Relaxed structures from a DFT study of these cases:
- a Ga vacancy with added 3 H near the interface of amorphous Al2O3 on amorphous InGaZnO4
- a Ga vacancy near the interface of amorphous Al2O3 on amorphous InGaZnO4

They can include metastable forms and reference structures, such as a clean host or a free molecule. Learned potentials proposed many of the starting structures, and made any amorphous part.

A periodic cell (Al52Ga19In20O158Zn20, charge -3), relaxed in r2SCAN:
269
Lattice="11 0 0 0 11 0 0 0 25.6374" pbc="T T T"
O 7.583 9.48 0.25
Ga 8.295 3.745 0.31
O 0.287 9.91 0.255
In 2.562 3.929 0.504
Zn 6.871 0.239 0.609
Zn 3.619 0.505 0.707
O 5.73 7.176 0.697
Ga 5.692 5.281 1.114
O 8.965 5.319 1.094
In 3.58 7.492 1.096
O 1.383 7.697 1.131
In 9.421 9.078 1.097
O 5.856 3.212 1.192
In 10.948 6.12 1.165
O 3.833 5.375 1.311
O 3.374 9.725 1.548
O 3.082 2.188 1.62
O 9.068 2.641 1.586
O 0.421 0.949 1.744
Zn 10.968 2.858 1.654
Zn 1.507 9.627 1.84
O 5.626 0.293 2.144
O 0.918 4.433 2.181
O 9.701 7.492 2.538
Ga 5.824 2.054 2.571
O 8.878 10.495 2.597
O 6.402 5.509 2.894
Zn 8.459 5.773 2.973
Ga 10.457 0.259 3.144
O 4.362 7.664 3.101
Ga 2.886 1.966 3.415
In 4.399 9.849 3.415
Zn 8.85 2.785 3.507
O 0.49 9.677 3.513
O 1.166 6.668 3.688
O 7.182 1.909 3.804
O 4.63 2.617 3.893
O 2.955 0.266 4.036
Zn 5.033 4.635 4.044
Ga 1.36 4.808 3.97
Ga 10.834 7.911 3.95
O 9.308 4.482 4.229
O 1.665 2.92 4.346
Zn 2.976 7.059 4.34
In 6.1 7.309 4.315
O 6.216 9.382 4.294
O 10.088 1.459 4.449
In 7.634 10.886 4.389
O 3.224 5.106 4.567
O 7.984 6.851 5.013
Zn 1.728 10.114 5.034
O 3.114 8.794 5.152
Ga 5.683 2.295 5.548
Zn 0.08 2.745 5.639
O 6.194 4.091 5.556
O 10.728 8.003 5.733
O 0.807 4.777 5.841
O 8.973 10.097 5.77
O 6.581 0.794 6.026
In 8.301 4.925 5.97
O 5.088 6.727 6.095
In 2.746 3.879 6.325
O 4.083 2.175 6.547
Zn 0.337 6.418 6.712
In 8.784 8.17 6.674
O 1.017 10.6 6.759
In 3.992 8.238 6.99
In 9.959 0.355 7.1
O 1.44 2.404 7.149
O 9.681 2.483 7.083
Zn 2.762 0.751 7.211
Zn 5.631 5.26 7.379
O 9.467 6.177 7.352
O 4.148 10.278 7.502
O 1.85 7.509 7.559
O 6.977 8.696 7.675
O 7.466 4.382 7.795
In 6.306 10.756 7.8
Ga 0.943 9.114 7.891
O 3.937 4.392 7.957
O 10.191 8.862 8.417
O 8.341 0.29 8.46
O 6 1.858 8.618
In 8.023 2.498 8.56
Ga 4.323 2.635 8.551
In 0.23 2.981 8.778
Zn 8.616 5.449 9.033
O 3.252 1.162 9.136
O 4.216 8.127 9.086
O 10.889 0.89 9.164
O 5.906 5.927 9.252
O 1.941 9.618 9.412
Zn 2.261 7.344 9.526
In 6.382 7.975 9.542
O 9.477 3.762 9.646
Ga 3.872 9.947 9.586
O 5.706 10.349 9.844
Zn 1.578 0.457 9.991
O 1.633 3.861 10.008
O 8.366 7.038 10.111
Ga 10.017 7.91 10.066
O 0.455 6.798 10.255
In 9.325 0.142 10.433
O 4.505 3.315 10.396
Ga 4.723 5.169 10.409
Zn 5.978 1.254 10.559
O 7.894 1.728 10.627
O 3.189 6.283 10.809
Ga 2.827 2.97 11.171
O 9.821 9.309 11.26
O 2.094 1.364 11.583
In 1.17 5.293 11.619
O 6.035 8.2 11.607
O 3.63 9.434 11.64
In 9.09 3.02 11.759
Ga 4.35 7.409 11.909
Zn 7.452 6.521 12.026
O 10.16 1.059 12.136
O 5.38 5.756 12.068
O 5.416 0.932 12.336
O 10.918 3.687 12.351
O 8.11 4.738 12.388
Zn 5.549 9.978 12.445
O 2.795 4.117 12.588
Ga 0.827 1.263 12.888
O 0.804 8.318 13.084
Ga 9.932 8.85 13.14
O 8.31 7.902 13.153
Ga 2.475 9.242 13.165
Zn 4.366 4.752 13.49
O 3.463 7.56 13.467
O 7.978 2.193 13.637
O 0.572 5.667 13.601
Ga 6.129 1.92 13.667
O 1.567 10.812 13.77
O 5.924 3.697 13.993
Al 10.963 4.085 14.142
Al 7.683 4.351 14.056
O 6.458 9.803 14.184
O 0.514 2.291 14.377
O 9.626 10.223 14.389
Al 0.732 7.139 14.465
Al 7.213 8.061 14.529
O 7.157 5.919 14.741
In 9.39 1.249 14.869
O 9.306 3.94 14.934
O 10.249 7.726 15.062
O 3.071 9.321 15.102
O 4.119 5.729 15.293
Al 3.683 7.604 15.319
O 5.454 1.363 15.351
O 5.648 7.691 15.485
Al 1.853 10.505 15.528
O 1.989 6.831 15.63
Al 6.303 10.797 15.65
O 3.099 3.391 15.733
O 0.738 4.289 15.889
Al 5.802 5.855 15.899
Al 9.75 9.164 15.851
Al 2.472 5.089 15.987
Al 1.359 2.556 16.058
O 8.022 8.614 16.097
O 7.902 0.38 16.238
O 2.194 1.03 16.257
Al 4.684 2.774 16.297
O 0.37 9.868 16.373
O 10.482 2.004 16.628
O 5.777 4.177 16.709
Al 9.661 3.682 16.766
O 5.557 9.818 16.925
Al 6.568 8.258 17.064
O 7.994 2.877 17.334
O 3.85 7.733 17.313
O 8.906 5.164 17.397
O 6.574 6.44 17.51
Al 7.267 4.486 17.663
Al 7.891 1.213 17.797
O 4.332 1.982 17.849
O 2.457 5.263 17.781
Al 4.141 9.367 17.838
O 2.7 10.252 17.757
O 1.576 2.635 18.03
Al 2.657 1.116 18.085
Al 0.92 9.674 18.055
Al 2.643 6.924 18.314
O 1.31 8.03 18.53
Al 10.882 1.849 18.617
O 10.404 3.592 18.554
O 10.157 9.174 18.639
O 6.501 0.592 18.692
Al 1.168 4.344 18.671
O 9.297 0.904 18.821
O 6.839 8.561 18.809
O 0.828 0.267 18.859
O 0.179 5.823 19.031
Al 9.473 5.122 19.184
Al 7.216 6.805 19.222
Al 10.661 7.527 19.308
Al 5.122 1.589 19.428
O 7.374 4.812 19.422
O 8.947 6.883 19.471
O 4.555 9.395 19.644
Al 9.458 10.386 19.697
O 3.358 0.982 19.845
Al 6.383 10.04 19.806
O 3.413 6.792 19.923
O 1.945 4.247 20.342
O 5.924 6.479 20.438
O 0.463 1.968 20.465
O 5.943 2.859 20.47
O 7.976 10.262 20.569
Al 0.951 0.253 20.731
Al 4.812 7.838 20.742
Al 6.131 4.691 20.806
O 5.546 0.418 20.892
O 9.754 4.729 20.943
O 2.082 9.831 20.878
Al 3.76 10.579 20.906
O 0.094 7.582 21.042
Al 2.942 5.532 21.054
O 10.424 10.439 21.133
Al 1.326 3.038 21.483
O 6.155 8.863 21.526
O 4.364 4.644 21.669
Al 6.575 1.715 21.803
Al 0.02 5.842 21.768
Al 1.661 8.221 21.785
O 3.584 8.212 22.038
O 1.787 6.301 22.14
O 8.254 2.36 22.243
Al 7.585 9.654 22.163
O 7.18 4.879 22.33
Al 8.861 4.21 22.377
O 2.709 2.476 22.519
O 0.997 0.512 22.57
O 0.443 3.994 22.638
O 3.857 10.943 22.744
Al 4.143 3.418 22.924
Al 10.609 10.274 22.9
O 6.989 0.14 23.037
O 9.05 9.101 23.018
O 5.621 2.47 23.124
O 9.783 5.971 23.086
Al 2.478 0.873 23.33
O 0.773 8.898 23.304
Al 6.583 5.766 23.741
O 5.029 6.445 23.687
Al 4.141 7.905 23.656
Al 5.34 10.817 23.706
Al 9.275 7.483 23.772
Al 8.683 1.72 23.86
O 9.986 0.541 24.21
O 9.31 3.547 24.2
O 7.583 7.175 24.219
Al 0.098 3.93 24.323
O 5.351 9.131 24.287
O 4.057 3.506 24.694
O 2.821 8.028 24.777
O 2.175 0.533 24.994
Al 5.708 2.667 25.015
Al 1.044 8.394 25.027
O 6.693 4.604 25.116
O 5.174 0.839 25.15
O 7.489 1.958 25.172
O 0.99 5.141 25.218
O 10.261 7.672 25.241
Al 6.556 8.22 25.231
O 0.586 2.573 25.346
Al 0.463 0.74 25.518

A periodic cell (Al52Ga19In20O158Zn20, charge +3, net moment 2 μB), relaxed in r2SCAN:
269
Lattice="11 0 0 0 11 0 0 0 25.6374" pbc="T T T"
O 7.56 9.473 0.218
O 0.252 9.906 0.248
Ga 8.283 3.712 0.306
In 2.559 3.918 0.534
Zn 6.946 0.238 0.715
Zn 3.539 0.513 0.691
O 5.683 7.173 0.671
In 9.391 9.072 1.043
Ga 5.678 5.281 1.07
O 8.983 5.283 1.061
In 3.559 7.486 1.096
O 1.379 7.709 1.147
O 5.827 3.208 1.178
In 10.95 6.115 1.152
O 3.827 5.362 1.346
O 9.069 2.615 1.595
Zn 10.965 2.873 1.641
O 3.095 2.15 1.695
O 3.303 9.848 1.692
O 0.411 0.953 1.754
Zn 1.434 9.632 1.839
O 0.938 4.434 2.165
O 5.807 0.26 2.387
O 8.758 10.603 2.431
O 9.625 7.512 2.497
Ga 5.751 2.096 2.566
O 6.399 5.538 2.844
Zn 8.444 5.78 2.904
Ga 10.333 0.29 3.068
O 4.301 7.692 3.086
Ga 2.847 1.975 3.483
Zn 8.846 2.854 3.49
O 0.35 9.703 3.473
In 4.228 9.864 3.567
O 1.026 6.667 3.696
O 7.135 2.101 3.812
O 4.593 2.664 3.923
Zn 4.977 4.687 3.937
Ga 10.704 7.933 3.933
Ga 1.292 4.831 3.97
In 7.357 10.891 4.101
O 9.428 4.527 4.186
Zn 2.863 7.065 4.212
In 6.066 7.316 4.238
O 1.623 2.976 4.36
O 2.909 0.402 4.462
O 10.085 1.444 4.481
O 3.192 5.15 4.545
O 5.993 9.38 4.521
O 7.975 6.872 4.925
O 2.909 8.783 5.089
Zn 1.47 10.04 5.05
Ga 5.854 2.437 5.446
O 8.768 10.006 5.411
O 6.236 4.259 5.477
Zn 0.174 2.859 5.666
O 10.708 8.123 5.736
O 6.713 0.91 5.949
O 0.856 4.853 5.923
In 8.381 4.978 5.893
O 5.09 6.794 6.056
In 2.812 4.011 6.334
In 9.768 0.473 6.438
In 8.705 8.191 6.516
Zn 2.924 0.869 6.606
O 4.285 2.37 6.597
Zn 0.354 6.531 6.701
O 0.787 10.694 6.737
In 3.883 8.242 6.854
O 9.846 2.542 7.076
O 1.644 2.415 7.152
Zn 5.787 5.338 7.204
O 4.188 10.381 7.209
O 9.461 6.284 7.305
O 1.77 7.655 7.612
In 6.443 10.765 7.616
O 7.557 4.358 7.715
O 7.076 8.748 7.699
Ga 0.851 9.271 7.92
O 4.023 4.568 7.958
O 8.515 0.343 8.141
In 8.148 2.497 8.495
Ga 4.504 2.581 8.508
O 6.165 1.776 8.653
In 0.317 2.98 8.737
O 10.201 9.007 8.714
Zn 8.677 5.487 8.937
O 4.201 8.25 8.946
Ga 3.934 10.184 9.086
O 6.024 5.989 9.163
O 3.497 1.11 9.251
O 2.035 9.75 9.344
In 6.334 8.047 9.507
O 9.512 3.787 9.646
Zn 2.305 7.597 9.593
O 10.995 1.171 9.72
Ga 4.425 5.276 9.679
O 5.746 10.259 9.728
Zn 1.733 0.574 9.953
O 1.769 3.795 10.015
In 9.452 10.845 9.969
O 4.606 3.5 10.218
O 8.498 7.02 10.175
Ga 10.139 7.886 10.267
O 0.628 6.847 10.411
Zn 6.222 1.026 10.556
O 8.128 1.441 10.56
O 3.369 6.349 10.759
Ga 3.107 2.944 11.13
O 9.993 9.397 11.371
In 1.21 5.169 11.566
Zn 7.429 6.16 11.623
O 6.065 7.483 11.561
O 2.348 1.317 11.722
In 9.12 2.872 11.657
O 3.474 9.316 11.847
Ga 4.303 7.536 11.934
O 5.106 1.52 12.079
Zn 3.952 0.079 12.175
O 10.992 3.368 12.311
O 7.251 10.078 12.279
O 8.142 4.635 12.367
O 2.83 4.109 12.513
O 10.191 0.818 12.743
Ga 0.901 1.53 12.866
Ga 10.615 9.92 13.074
O 0.655 8.296 13.363
Ga 2.4 8.947 13.36
O 6.856 9.677 13.38
O 0.452 5.553 13.503
O 3.437 7.286 13.489
Ga 5.949 1.989 13.648
O 7.805 2.208 13.613
O 1.4 10.701 13.746
Zn 4.03 4.504 13.85
O 5.843 3.848 13.856
Al 7.689 4.128 14.019
O 5.917 10.709 14.023
Al 0.014 3.965 14.126
O 0.943 2.465 14.383
Al 0.554 6.949 14.515
O 9.48 10.015 14.52
In 9.247 1.141 14.829
O 9.363 3.758 14.831
O 7.413 5.607 15.036
O 3.067 9.236 15.094
O 5.277 1.604 15.396
O 4.052 5.649 15.428
O 10.089 7.211 15.43
Al 3.699 7.504 15.38
O 5.571 7.573 15.515
O 1.907 6.767 15.594
Al 1.849 10.422 15.584
Al 6.065 0.07 15.807
O 3.019 3.432 15.796
Al 5.782 5.807 15.886
Al 9.773 8.95 15.877
O 0.6 4.278 16.008
Al 1.361 2.503 16.11
Al 2.341 5.091 16.105
Al 8.557 6.52 16.09
O 7.75 0.387 16.217
O 2.194 0.966 16.27
O 0.393 9.633 16.338
O 8.19 8.297 16.388
O 10.485 1.895 16.502
Al 4.551 2.852 16.47
Al 9.769 3.604 16.687
O 5.711 4.17 16.798
O 5.444 9.815 16.831
Al 6.492 8.287 16.894
O 8.046 2.868 17.249
O 8.973 5.185 17.21
O 3.796 7.673 17.345
O 6.78 6.365 17.414
Al 7.264 4.408 17.632
O 2.655 10.157 17.724
Al 7.862 1.211 17.798
O 4.231 1.957 17.928
O 2.374 5.233 17.865
Al 4.115 9.3 17.879
O 1.506 2.579 18.037
Al 2.584 1.026 18.137
Al 0.899 9.584 18.069
Al 2.64 6.878 18.389
O 10.315 3.543 18.517
O 6.439 0.577 18.637
Al 10.843 1.794 18.649
O 1.268 7.933 18.566
O 10.151 9.112 18.649
Al 1.111 4.273 18.73
O 6.699 8.525 18.698
O 0.813 0.212 18.83
O 9.274 0.85 18.783
O 0.106 5.732 19.154
Al 7.186 6.836 19.17
Al 9.4 5.019 19.305
Al 10.631 7.456 19.275
O 7.476 4.721 19.37
O 8.923 6.835 19.432
Al 5.066 1.546 19.471
O 4.509 9.348 19.658
Al 9.433 10.338 19.687
Al 6.34 9.983 19.788
O 3.288 0.91 19.885
O 3.419 6.734 19.959
O 5.913 6.389 20.336
O 0.418 1.927 20.45
O 1.912 4.172 20.365
O 5.927 2.817 20.471
O 7.943 10.196 20.529
Al 0.946 0.208 20.722
Al 6.124 4.63 20.793
Al 4.81 7.764 20.756
O 5.521 0.363 20.871
O 2.063 9.78 20.873
Al 3.75 10.523 20.947
O 9.701 4.603 21.018
Al 2.932 5.45 21.037
O 0.093 7.517 21.067
O 10.424 10.359 21.108
Al 1.317 2.943 21.513
O 6.165 8.77 21.467
O 4.338 4.593 21.678
Al 6.539 1.645 21.826
Al 1.708 8.272 21.849
Al 10.969 5.643 21.863
O 1.687 6.332 22.018
O 3.576 8.178 22.052
Al 7.558 9.6 22.151
O 8.204 2.296 22.256
O 7.127 4.84 22.32
Al 8.753 4.098 22.424
O 0.979 0.502 22.538
O 2.709 2.421 22.521
O 0.517 3.999 22.659
O 3.853 10.9 22.772
Al 10.581 10.258 22.899
O 6.955 0.086 23.022
Al 4.127 3.371 22.952
O 9.044 9.053 22.983
O 5.582 2.385 23.149
O 9.755 5.931 23.116
Al 2.461 0.829 23.329
O 0.768 8.893 23.297
Al 6.55 5.747 23.738
O 4.987 6.405 23.651
Al 4.143 7.891 23.678
Al 9.246 7.448 23.788
Al 5.329 10.809 23.773
Al 8.654 1.662 23.874
O 9.972 0.506 24.197
O 9.304 3.494 24.173
O 7.55 7.155 24.209
Al 0.088 3.914 24.342
O 5.343 9.106 24.273
O 4.036 3.459 24.718
O 2.807 8.04 24.785
O 2.134 0.5 24.985
Al 5.688 2.62 25.04
Al 1.026 8.395 25.036
O 6.687 4.586 25.108
O 7.479 1.933 25.192
O 0.995 5.134 25.208
O 10.263 7.656 25.228
Al 6.542 8.211 25.227
O 5.181 0.789 25.258
O 0.577 2.557 25.349
Al 0.431 0.732 25.52

A periodic cell (Al52Ga19In20O158Zn20, charge +1), relaxed in r2SCAN:
269
Lattice="11 0 0 0 11 0 0 0 25.6374" pbc="T T T"
O 7.537 9.489 0.227
O 0.256 9.926 0.239
Ga 8.277 3.73 0.314
In 2.544 3.929 0.529
Zn 6.928 0.264 0.706
Zn 3.541 0.555 0.699
O 5.692 7.187 0.665
In 9.385 9.097 1.015
Ga 5.67 5.291 1.06
O 8.96 5.301 1.086
In 10.938 6.138 1.143
In 3.559 7.499 1.063
O 1.381 7.728 1.134
O 5.834 3.232 1.19
O 3.818 5.378 1.322
O 9.069 2.626 1.601
O 3.131 2.183 1.734
Zn 10.967 2.891 1.66
O 3.301 9.906 1.715
O 0.415 0.969 1.754
Zn 1.437 9.646 1.823
O 0.929 4.466 2.159
O 5.822 0.323 2.39
O 8.774 10.611 2.43
O 9.646 7.54 2.471
Ga 5.734 2.148 2.602
O 6.374 5.533 2.842
Zn 8.457 5.786 2.932
O 4.282 7.711 3.046
Ga 10.349 0.291 3.07
Ga 2.841 1.993 3.519
Zn 8.864 2.844 3.496
O 0.382 9.718 3.483
In 4.219 9.874 3.586
O 1.032 6.664 3.702
O 7.127 2.161 3.856
Ga 10.722 7.943 3.909
O 4.582 2.68 3.996
Zn 4.957 4.727 3.979
Ga 1.271 4.817 3.985
In 6.104 7.354 4.128
In 7.362 10.945 4.089
O 9.433 4.514 4.2
Zn 2.878 7.047 4.185
O 1.521 2.946 4.288
O 6.031 9.398 4.427
O 2.931 0.426 4.521
O 10.055 1.418 4.492
O 3.16 5.126 4.573
O 8.005 6.85 4.84
O 2.925 8.762 5.089
Zn 1.493 10.017 5.081
O 8.73 10.012 5.41
Ga 5.858 2.479 5.499
O 6.216 4.306 5.509
Zn 0.197 2.837 5.698
O 10.689 8.118 5.709
O 6.604 0.883 5.944
O 0.822 4.836 5.927
In 8.361 4.965 5.892
O 5.164 6.867 5.93
In 9.805 0.419 6.449
In 2.793 4.115 6.476
In 8.691 8.164 6.458
Zn 2.969 0.875 6.628
Zn 0.329 6.529 6.695
O 4.345 2.532 6.771
O 0.802 10.664 6.755
In 3.831 8.11 6.869
O 1.71 2.4 7.129
O 9.921 2.457 7.121
Zn 5.739 5.425 7.164
O 4.162 10.344 7.23
O 9.427 6.271 7.282
O 1.724 7.656 7.602
In 6.474 10.677 7.601
O 7.585 4.262 7.705
O 7.077 8.666 7.652
O 3.745 5.352 7.79
Ga 0.854 9.278 7.978
O 8.546 0.257 8.132
In 8.209 2.435 8.515
Ga 4.616 2.281 8.602
O 6.273 1.584 8.726
O 10.207 8.954 8.742
In 0.396 2.868 8.793
Zn 8.698 5.424 8.925
O 4.202 8.164 8.932
O 6.043 5.93 9.11
Ga 3.953 10.076 9.114
O 3.531 0.97 9.354
O 2.046 9.653 9.404
Ga 4.342 5.343 9.545
In 6.365 7.978 9.487
O 9.593 3.763 9.64
Zn 2.272 7.518 9.583
O 0.097 1.006 9.653
O 5.78 10.12 9.7
O 4.554 3.542 9.944
O 1.857 3.643 10.049
In 9.485 10.787 9.983
Zn 1.79 0.421 10.177
O 8.498 6.968 10.162
Ga 10.151 7.816 10.283
O 0.616 6.738 10.402
O 8.255 1.462 10.514
Zn 6.4 0.766 10.686
O 3.361 6.333 10.78
Ga 3.338 2.789 11.182
O 10.009 9.334 11.384
In 1.31 5.056 11.548
O 6.055 7.423 11.535
Zn 7.423 6.131 11.63
In 9.157 2.882 11.672
O 2.423 1.238 11.83
O 5.07 1.654 11.946
Ga 4.301 7.541 11.939
O 3.495 9.326 11.863
O 7.354 10.549 12.143
O 0.025 3.351 12.319
O 8.172 4.632 12.369
Zn 4.193 10.998 12.43
O 2.979 4.047 12.462
O 10.234 0.799 12.751
O 6.524 9.832 12.823
Ga 0.959 1.478 12.931
Ga 10.601 9.894 13.084
O 0.664 8.279 13.358
Ga 2.401 8.958 13.37
O 0.558 5.518 13.495
O 3.439 7.287 13.5
Ga 5.913 1.997 13.628
O 7.791 2.211 13.595
O 5.855 3.861 13.824
O 1.381 10.675 13.809
Zn 4.043 4.517 13.881
O 5.623 10.927 13.928
Al 7.689 4.124 14.016
Al 0.033 3.959 14.125
O 1.015 2.501 14.382
Al 0.568 6.925 14.5
O 9.471 9.982 14.524
In 9.193 1.095 14.799
O 9.371 3.775 14.804
O 7.396 5.603 15.033
O 3.07 9.229 15.109
O 4.052 5.654 15.442
O 10.081 7.176 15.394
Al 3.693 7.501 15.39
O 5.293 1.716 15.464
O 5.566 7.584 15.516
O 1.902 6.771 15.607
Al 1.855 10.399 15.648
Al 5.964 0.097 15.705
O 3.007 3.449 15.836
Al 5.782 5.825 15.913
Al 9.787 8.915 15.869
O 0.586 4.277 16.026
Al 1.353 2.506 16.123
Al 2.327 5.1 16.128
Al 8.546 6.505 16.095
O 7.666 0.357 16.155
O 2.187 0.97 16.288
O 10.464 1.882 16.442
O 8.207 8.288 16.391
O 0.386 9.602 16.365
Al 4.527 2.891 16.542
Al 9.75 3.58 16.67
O 5.686 4.207 16.848
O 5.411 9.839 16.783
Al 6.5 8.332 16.864
O 8.012 2.835 17.203
O 8.941 5.15 17.19
O 6.79 6.387 17.405
O 3.792 7.664 17.36
Al 7.263 4.381 17.639
Al 7.813 1.175 17.748
O 2.637 10.149 17.708
O 2.396 5.229 17.883
Al 4.108 9.3 17.864
O 4.189 1.984 17.991
O 1.474 2.583 18.046
Al 0.879 9.565 18.107
Al 2.554 1.025 18.165
Al 2.638 6.874 18.425
O 10.27 3.513 18.508
O 6.405 0.573 18.64
O 1.284 7.938 18.613
O 9.245 0.827 18.73
Al 10.815 1.794 18.668
Al 1.082 4.297 18.719
O 6.681 8.562 18.668
O 10.153 9.108 18.686
O 0.801 0.219 18.829
O 0.062 5.743 18.991
Al 7.176 6.875 19.143
Al 9.396 5.04 19.274
O 7.475 4.681 19.369
O 8.892 6.838 19.398
Al 10.628 7.45 19.356
Al 5.038 1.526 19.51
O 4.495 9.341 19.645
Al 9.417 10.343 19.687
Al 6.318 9.999 19.787
O 3.256 0.861 19.916
O 3.411 6.726 19.999
O 5.917 6.391 20.306
O 1.869 4.224 20.379
O 0.41 1.937 20.452
O 5.925 2.804 20.483
O 7.923 10.21 20.519
Al 0.933 0.215 20.731
Al 4.807 7.758 20.748
Al 6.145 4.629 20.778
O 5.509 0.352 20.89
O 1.991 9.749 20.863
O 9.746 4.683 20.989
Al 3.693 10.439 20.977
Al 2.921 5.462 21.116
O 0.045 7.477 21.082
O 10.373 10.449 21.123
Al 1.279 2.982 21.511
O 6.175 8.759 21.454
O 4.364 4.588 21.677
Al 6.557 1.657 21.829
Al 1.614 8.175 21.799
Al 0.028 5.767 21.853
O 3.583 8.282 22.013
Al 7.551 9.615 22.141
O 1.798 6.29 22.194
O 8.221 2.344 22.266
O 7.153 4.868 22.308
Al 8.825 4.188 22.419
O 0.979 0.502 22.549
O 2.685 2.456 22.52
O 0.443 3.981 22.665
O 3.835 10.924 22.785
Al 4.125 3.374 22.944
Al 10.574 10.266 22.891
O 6.955 0.105 23.015
O 9.026 9.083 22.999
O 9.755 5.916 23.132
O 5.58 2.385 23.154
Al 2.452 0.861 23.33
O 0.745 8.892 23.293
O 4.995 6.464 23.623
Al 4.124 7.94 23.636
Al 6.546 5.768 23.715
Al 9.254 7.461 23.759
Al 5.324 10.844 23.76
Al 8.672 1.717 23.878
O 9.976 0.541 24.211
O 9.298 3.524 24.218
O 7.557 7.167 24.202
Al 0.081 3.946 24.349
O 5.342 9.137 24.259
O 4.032 3.466 24.718
O 2.818 8.095 24.782
O 2.137 0.547 24.995
Al 5.691 2.643 25.038
Al 1.024 8.411 25.015
O 6.665 4.602 25.093
O 7.477 1.955 25.193
O 0.991 5.163 25.213
O 10.255 7.67 25.22
Al 6.534 8.225 25.202
O 5.18 0.81 25.26
O 0.587 2.593 25.368
Al 0.428 0.759 25.515
